Relaxed structures from a DFT study of H2O adsorbed on bare 4H-SiC(11-20)

They can include metastable forms and reference structures, such as a clean host or a free molecule. Learned potentials proposed many of the starting structures, and made any amorphous part.

A slab (C56H2OSi56), relaxed in r2SCAN+rVV10 with the first 48 atoms held:
115
Lattice="10.6518 0 0 0 10.0683 0 0 0 26" pbc="T T F"
C 5.322 3.176 5
C 10.648 3.176 5
C 0.009 8.21 5
C 5.334 8.21 5
C 3.58 0.685 5.093
C 8.906 0.686 5.093
C 1.751 5.72 5.093
C 7.077 5.72 5.093
Si 0.177 4.915 5.233
Si 5.503 4.915 5.233
Si 5.154 9.95 5.233
Si 10.48 9.95 5.233
Si 3.742 2.418 5.278
Si 9.068 2.418 5.278
Si 1.589 7.452 5.278
Si 6.915 7.453 5.278
Si 2.654 0.008 6.533
Si 7.98 0.009 6.532
C 0.896 0.635 6.545
C 6.222 0.635 6.545
Si 0.884 2.519 6.497
Si 6.21 2.519 6.497
Si 2.677 5.043 6.533
Si 8.003 5.043 6.533
C 4.435 5.669 6.545
C 9.761 5.669 6.545
Si 4.447 7.553 6.497
Si 9.773 7.553 6.497
C 2.646 3.164 6.559
C 7.971 3.164 6.558
C 2.685 8.198 6.559
C 8.011 8.198 6.559
C 3.536 0.614 8.109
C 8.862 0.615 8.109
Si 3.553 2.506 8.117
Si 8.879 2.507 8.117
C 0.009 3.133 8.095
C 5.335 3.133 8.095
Si 0.018 5.021 8.114
Si 5.344 5.021 8.114
C 1.795 5.648 8.109
C 7.121 5.649 8.109
Si 1.778 7.54 8.117
Si 7.104 7.542 8.118
C 5.322 8.167 8.096
C 10.648 8.167 8.095
Si 5.313 10.055 8.114
Si 10.639 10.055 8.114
C 0.886 0.617 9.645
C 6.213 0.62 9.639
Si 0.883 2.513 9.646
Si 6.208 2.518 9.644
C 2.659 3.143 9.646
C 7.986 3.143 9.644
Si 2.671 5.03 9.646
Si 7.991 5.029 9.648
C 4.449 5.649 9.647
C 9.77 5.65 9.645
Si 4.448 7.538 9.641
Si 9.773 7.544 9.642
C 2.673 8.178 9.649
C 7.998 8.178 9.645
Si 2.663 10.066 9.646
Si 7.989 10.065 9.643
C 3.537 0.615 11.184
C 8.864 0.614 11.179
Si 3.556 2.512 11.176
Si 8.877 2.509 11.174
C 0.008 3.131 11.196
C 5.334 3.136 11.185
Si 0.013 5.018 11.178
Si 5.337 5.024 11.203
C 1.789 5.646 11.182
C 7.119 5.646 11.182
Si 1.773 7.534 11.171
Si 7.111 7.53 11.172
C 5.335 8.176 11.194
C 10.646 8.167 11.195
Si 5.313 10.063 11.163
Si 10.64 10.056 11.175
C 0.9 0.633 12.747
C 6.225 0.634 12.718
C 2.65 3.16 12.741
C 7.966 3.16 12.728
C 4.453 5.655 12.748
C 9.75 5.665 12.749
Si 4.443 7.517 12.722
C 2.694 8.194 12.741
C 8.002 8.2 12.725
Si 2.658 0.007 12.761
Si 7.983 0.011 12.752
Si 0.887 2.519 12.796
Si 6.194 2.538 12.791
Si 2.695 5.044 12.752
Si 7.978 5.04 12.773
Si 9.767 7.548 12.787
Si 3.762 2.421 14.025
Si 9.057 2.42 14.011
Si 1.574 7.446 14.001
Si 5.167 10.05 14.049
Si 0.171 4.91 14.055
Si 7.002 7.42 14.056
Si 10.477 9.952 14.053
C 3.561 0.677 14.225
C 8.902 0.683 14.196
C 1.751 5.716 14.203
C 7.039 5.7 14.19
C 5.335 3.161 14.276
C 10.643 3.172 14.29
Si 5.363 4.977 14.34
C 0.003 8.211 14.281
C 5.382 8.263 14.304
H 4.842 7.861 15.166
H 3.597 5.54 15.578
O 4.562 5.608 15.637

A slab (C56H2OSi56), relaxed in r2SCAN+rVV10 with the first 48 atoms held:
115
Lattice="10.6518 0 0 0 10.0683 0 0 0 26" pbc="T T F"
C 5.322 3.176 5
C 10.648 3.176 5
C 0.009 8.21 5
C 5.334 8.21 5
C 3.58 0.685 5.093
C 8.906 0.686 5.093
C 1.751 5.72 5.093
C 7.077 5.72 5.093
Si 0.177 4.915 5.233
Si 5.503 4.915 5.233
Si 5.154 9.95 5.233
Si 10.48 9.95 5.233
Si 3.742 2.418 5.278
Si 9.068 2.418 5.278
Si 1.589 7.452 5.278
Si 6.915 7.453 5.278
Si 2.654 0.008 6.533
Si 7.98 0.009 6.532
C 0.896 0.635 6.545
C 6.222 0.635 6.545
Si 0.884 2.519 6.497
Si 6.21 2.519 6.497
Si 2.677 5.043 6.533
Si 8.003 5.043 6.533
C 4.435 5.669 6.545
C 9.761 5.669 6.545
Si 4.447 7.553 6.497
Si 9.773 7.553 6.497
C 2.646 3.164 6.559
C 7.971 3.164 6.558
C 2.685 8.198 6.559
C 8.011 8.198 6.559
C 3.536 0.614 8.109
C 8.862 0.615 8.109
Si 3.553 2.506 8.117
Si 8.879 2.507 8.117
C 0.009 3.133 8.095
C 5.335 3.133 8.095
Si 0.018 5.021 8.114
Si 5.344 5.021 8.114
C 1.795 5.648 8.109
C 7.121 5.649 8.109
Si 1.778 7.54 8.117
Si 7.104 7.542 8.118
C 5.322 8.167 8.096
C 10.648 8.167 8.095
Si 5.313 10.055 8.114
Si 10.639 10.055 8.114
C 0.889 0.616 9.647
C 6.217 0.623 9.627
Si 0.882 2.513 9.646
Si 6.21 2.519 9.638
C 7.986 3.144 9.647
Si 2.667 5.026 9.646
Si 7.994 5.032 9.648
C 9.771 5.649 9.648
C 4.444 5.652 9.647
Si 4.445 7.54 9.632
Si 9.77 7.544 9.642
C 7.994 8.176 9.65
Si 2.661 10.065 9.646
Si 7.994 10.061 9.641
C 2.66 3.14 9.65
C 2.67 8.176 9.651
Si 5.317 10.066 11.137
C 3.544 0.614 11.192
C 8.873 0.61 11.175
Si 3.55 2.51 11.186
Si 8.878 2.505 11.177
C 0.006 3.129 11.196
C 5.327 3.144 11.184
Si 0.009 5.015 11.185
Si 5.346 5.025 11.182
C 1.79 5.637 11.187
C 7.118 5.651 11.189
Si 1.766 7.526 11.171
Si 7.119 7.534 11.195
C 5.342 8.182 11.182
C 10.64 8.163 11.196
Si 10.645 10.05 11.176
C 6.26 0.662 12.648
C 2.644 3.134 12.749
C 7.971 3.16 12.728
C 4.424 5.672 12.747
Si 4.439 7.541 12.683
C 2.686 8.178 12.727
C 7.97 8.189 12.745
Si 8.003 10.066 12.744
C 0.905 0.624 12.752
Si 0.871 2.514 12.798
Si 6.204 2.549 12.765
Si 2.664 5.023 12.767
Si 7.981 5.04 12.775
C 9.753 5.664 12.754
Si 9.752 7.551 12.792
Si 2.664 10.055 12.759
Si 5.21 0.057 13.956
Si 9.05 2.414 14.023
Si 1.567 7.441 14.013
Si 3.684 2.396 14.1
Si 0.175 4.896 14.058
Si 5.497 4.877 14.064
Si 10.464 9.944 14.05
C 8.89 0.675 14.198
C 1.753 5.704 14.21
C 7.038 5.71 14.185
C 3.557 0.602 14.284
C 5.291 3.121 14.276
C 10.636 3.158 14.3
Si 7.114 7.481 14.288
C 10.65 8.207 14.28
C 5.344 8.308 14.26
H 3.798 7.367 15.391
H 3.799 9.017 15.396
O 4.389 8.16 15.475

A slab (C56H2OSi56), relaxed in r2SCAN+rVV10 with the first 48 atoms held:
115
Lattice="10.6518 0 0 0 10.0683 0 0 0 26" pbc="T T F"
C 5.322 3.176 5
C 10.648 3.176 5
C 0.009 8.21 5
C 5.334 8.21 5
C 3.58 0.685 5.093
C 8.906 0.686 5.093
C 1.751 5.72 5.093
C 7.077 5.72 5.093
Si 0.177 4.915 5.233
Si 5.503 4.915 5.233
Si 5.154 9.95 5.233
Si 10.48 9.95 5.233
Si 3.742 2.418 5.278
Si 9.068 2.418 5.278
Si 1.589 7.452 5.278
Si 6.915 7.453 5.278
Si 2.654 0.008 6.533
Si 7.98 0.009 6.532
C 0.896 0.635 6.545
C 6.222 0.635 6.545
Si 0.884 2.519 6.497
Si 6.21 2.519 6.497
Si 2.677 5.043 6.533
Si 8.003 5.043 6.533
C 4.435 5.669 6.545
C 9.761 5.669 6.545
Si 4.447 7.553 6.497
Si 9.773 7.553 6.497
C 2.646 3.164 6.559
C 7.971 3.164 6.558
C 2.685 8.198 6.559
C 8.011 8.198 6.559
C 3.536 0.614 8.109
C 8.862 0.615 8.109
Si 3.553 2.506 8.117
Si 8.879 2.507 8.117
C 0.009 3.133 8.095
C 5.335 3.133 8.095
Si 0.018 5.021 8.114
Si 5.344 5.021 8.114
C 1.795 5.648 8.109
C 7.121 5.649 8.109
Si 1.778 7.54 8.117
Si 7.104 7.542 8.118
C 5.322 8.167 8.096
C 10.648 8.167 8.095
Si 5.313 10.055 8.114
Si 10.639 10.055 8.114
C 0.884 0.616 9.646
C 6.214 0.619 9.64
Si 0.881 2.511 9.646
Si 6.21 2.515 9.641
C 2.658 3.145 9.643
C 7.985 3.143 9.646
Si 7.998 5.029 9.644
C 9.773 5.649 9.646
C 4.445 5.652 9.647
Si 4.439 7.545 9.638
Si 9.782 7.543 9.646
C 8.001 8.177 9.642
Si 2.659 10.06 9.646
Si 7.993 10.063 9.643
Si 2.662 5.033 9.653
C 2.667 8.174 9.651
C 3.534 0.616 11.186
C 8.864 0.613 11.177
Si 3.545 2.51 11.172
Si 8.883 2.506 11.173
C 0.009 3.131 11.193
C 5.331 3.133 11.191
Si 0.02 5.022 11.184
Si 5.345 5.021 11.173
C 1.795 5.648 11.188
C 7.121 5.645 11.185
Si 1.778 7.54 11.204
Si 7.115 7.534 11.164
C 5.337 8.175 11.189
C 10.648 8.164 11.192
Si 10.644 10.049 11.182
Si 5.305 10.062 11.156
Si 7.992 0.009 12.75
C 6.224 0.628 12.72
C 2.639 3.164 12.727
C 7.969 3.157 12.736
C 4.43 5.676 12.75
Si 4.411 7.552 12.71
C 2.672 8.18 12.747
C 8.011 8.197 12.714
C 0.893 0.626 12.756
Si 0.876 2.51 12.797
Si 6.209 2.521 12.777
Si 8.014 5.034 12.759
Si 2.646 5.056 12.796
C 9.763 5.664 12.752
Si 9.802 7.549 12.802
Si 2.643 10.049 12.756
Si 3.717 2.431 14.011
Si 9.076 2.405 14.016
Si 5.49 4.898 14.046
Si 6.998 7.438 14.016
Si 5.163 10.043 14.044
Si 0.209 4.923 14.065
Si 10.466 9.909 14.064
C 3.564 0.686 14.228
C 8.894 0.673 14.195
C 1.768 5.7 14.242
C 7.059 5.713 14.2
C 5.314 3.16 14.279
C 10.645 3.172 14.282
Si 1.725 7.513 14.303
C 0.021 8.184 14.27
C 5.384 8.254 14.303
H 4.797 7.876 15.147
O 2.572 8.037 15.626
H 2.696 8.996 15.663

A slab (C56H2OSi56), relaxed in r2SCAN+rVV10 with the first 48 atoms held:
115
Lattice="10.6518 0 0 0 10.0683 0 0 0 26" pbc="T T F"
C 5.322 3.176 5
C 10.648 3.176 5
C 0.009 8.21 5
C 5.334 8.21 5
C 3.58 0.685 5.093
C 8.906 0.686 5.093
C 1.751 5.72 5.093
C 7.077 5.72 5.093
Si 0.177 4.915 5.233
Si 5.503 4.915 5.233
Si 5.154 9.95 5.233
Si 10.48 9.95 5.233
Si 3.742 2.418 5.278
Si 9.068 2.418 5.278
Si 1.589 7.452 5.278
Si 6.915 7.453 5.278
Si 2.654 0.008 6.533
Si 7.98 0.009 6.532
C 0.896 0.635 6.545
C 6.222 0.635 6.545
Si 0.884 2.519 6.497
Si 6.21 2.519 6.497
Si 2.677 5.043 6.533
Si 8.003 5.043 6.533
C 4.435 5.669 6.545
C 9.761 5.669 6.545
Si 4.447 7.553 6.497
Si 9.773 7.553 6.497
C 2.646 3.164 6.559
C 7.971 3.164 6.558
C 2.685 8.198 6.559
C 8.011 8.198 6.559
C 3.536 0.614 8.109
C 8.862 0.615 8.109
Si 3.553 2.506 8.117
Si 8.879 2.507 8.117
C 0.009 3.133 8.095
C 5.335 3.133 8.095
Si 0.018 5.021 8.114
Si 5.344 5.021 8.114
C 1.795 5.648 8.109
C 7.121 5.649 8.109
Si 1.778 7.54 8.117
Si 7.104 7.542 8.118
C 5.322 8.167 8.096
C 10.648 8.167 8.095
Si 5.313 10.055 8.114
Si 10.639 10.055 8.114
C 0.887 0.615 9.645
C 6.208 0.615 9.647
Si 0.884 2.509 9.642
Si 6.209 2.504 9.64
C 2.66 3.143 9.644
C 7.984 3.144 9.649
Si 2.668 5.03 9.643
Si 7.995 5.032 9.646
C 4.444 5.653 9.639
C 9.771 5.651 9.645
Si 9.775 7.548 9.646
Si 4.449 7.552 9.644
C 2.671 8.176 9.644
C 7.999 8.177 9.647
Si 2.666 10.063 9.648
Si 7.986 10.065 9.646
C 3.539 0.612 11.182
C 8.868 0.611 11.182
Si 3.546 2.496 11.172
Si 8.884 2.5 11.171
C 0.012 3.132 11.194
C 5.322 3.141 11.194
Si 0.018 5.022 11.174
Si 5.345 5.029 11.163
C 1.794 5.647 11.179
C 7.12 5.649 11.184
Si 1.78 7.543 11.174
Si 7.101 7.546 11.176
C 5.323 8.17 11.185
C 10.649 8.164 11.196
Si 5.32 10.058 11.203
Si 10.645 10.052 11.178
C 0.907 0.631 12.749
C 6.204 0.621 12.749
Si 6.215 2.483 12.722
C 2.655 3.165 12.725
C 7.963 3.16 12.741
C 4.432 5.668 12.718
C 9.758 5.667 12.747
C 2.691 8.194 12.728
C 8.007 8.194 12.741
Si 2.679 0.006 12.772
Si 7.962 0.01 12.752
Si 0.891 2.513 12.787
Si 2.674 5.045 12.752
Si 8 5.04 12.76
Si 4.463 7.572 12.79
Si 9.77 7.553 12.796
Si 9.084 2.412 14.001
Si 5.49 5.015 14.049
Si 1.6 7.454 14.011
Si 6.895 7.454 14.025
Si 3.656 2.385 14.055
Si 0.18 4.917 14.053
Si 10.486 9.944 14.055
C 3.619 0.666 14.19
C 8.906 0.681 14.203
C 1.755 5.717 14.196
C 7.097 5.71 14.225
C 0.003 3.176 14.281
C 5.275 3.229 14.304
C 0.014 8.206 14.29
C 5.322 8.194 14.276
Si 5.294 10.01 14.34
H 5.816 2.826 15.165
H 7.059 0.503 15.579
O 6.093 0.571 15.639

A slab (C56H2OSi56), relaxed in r2SCAN+rVV10 with the first 48 atoms held:
115
Lattice="10.6518 0 0 0 10.0683 0 0 0 26" pbc="T T F"
C 5.322 3.176 5
C 10.648 3.176 5
C 0.009 8.21 5
C 5.334 8.21 5
C 3.58 0.685 5.093
C 8.906 0.686 5.093
C 1.751 5.72 5.093
C 7.077 5.72 5.093
Si 0.177 4.915 5.233
Si 5.503 4.915 5.233
Si 5.154 9.95 5.233
Si 10.48 9.95 5.233
Si 3.742 2.418 5.278
Si 9.068 2.418 5.278
Si 1.589 7.452 5.278
Si 6.915 7.453 5.278
Si 2.654 0.008 6.533
Si 7.98 0.009 6.532
C 0.896 0.635 6.545
C 6.222 0.635 6.545
Si 0.884 2.519 6.497
Si 6.21 2.519 6.497
Si 2.677 5.043 6.533
Si 8.003 5.043 6.533
C 4.435 5.669 6.545
C 9.761 5.669 6.545
Si 4.447 7.553 6.497
Si 9.773 7.553 6.497
C 2.646 3.164 6.559
C 7.971 3.164 6.558
C 2.685 8.198 6.559
C 8.011 8.198 6.559
C 3.536 0.614 8.109
C 8.862 0.615 8.109
Si 3.553 2.506 8.117
Si 8.879 2.507 8.117
C 0.009 3.133 8.095
C 5.335 3.133 8.095
Si 0.018 5.021 8.114
Si 5.344 5.021 8.114
C 1.795 5.648 8.109
C 7.121 5.649 8.109
Si 1.778 7.54 8.117
Si 7.104 7.542 8.118
C 5.322 8.167 8.096
C 10.648 8.167 8.095
Si 5.313 10.055 8.114
Si 10.639 10.055 8.114
Si 2.666 -0.001 9.65
C 0.89 0.616 9.645
C 6.211 0.617 9.635
Si 0.883 2.511 9.646
Si 6.21 2.511 9.638
C 2.66 3.141 9.649
C 7.986 3.144 9.643
Si 2.668 5.027 9.646
Si 7.993 5.031 9.649
C 4.445 5.652 9.648
C 9.771 5.651 9.646
Si 4.447 7.544 9.636
Si 9.766 7.546 9.641
C 2.67 8.177 9.647
C 7.992 8.176 9.648
Si 7.988 10.063 9.643
Si 5.323 0.001 11.179
C 3.545 0.615 11.188
C 8.87 0.611 11.174
Si 3.556 2.506 11.18
Si 8.879 2.505 11.171
C 0.008 3.13 11.195
C 5.335 3.138 11.183
Si 0.011 5.016 11.18
Si 5.353 5.02 11.177
C 1.791 5.641 11.186
C 7.123 5.652 11.189
Si 1.762 7.533 11.163
Si 7.112 7.539 11.194
C 5.336 8.179 11.181
C 10.636 8.166 11.193
Si 10.642 10.056 11.174
Si 7.982 0.006 12.746
C 0.909 0.628 12.745
C 6.237 0.634 12.688
C 2.646 3.146 12.748
C 7.975 3.165 12.721
Si 4.432 7.546 12.686
C 2.68 8.191 12.72
C 7.972 8.194 12.745
Si 2.677 0.006 12.768
Si 0.881 2.514 12.795
Si 6.218 2.511 12.762
Si 2.677 5.027 12.762
Si 7.987 5.041 12.778
C 4.429 5.67 12.752
C 9.758 5.67 12.752
Si 9.742 7.556 12.786
Si 9.06 2.426 14.01
Si 5.525 4.865 14.035
Si 1.544 7.451 13.965
Si 10.476 9.957 14.045
Si 3.709 2.374 14.059
Si 0.173 4.913 14.064
Si 5.346 0.116 14.242
C 3.578 0.618 14.245
C 8.909 0.694 14.183
C 1.759 5.728 14.21
C 7.06 5.693 14.211
C 5.343 8.273 14.189
C 5.305 3.12 14.258
C 10.648 3.176 14.295
Si 7.089 7.481 14.264
C 10.64 8.215 14.277
H 3.875 7.184 15.368
O 4.444 7.98 15.49
H 3.839 8.782 15.508
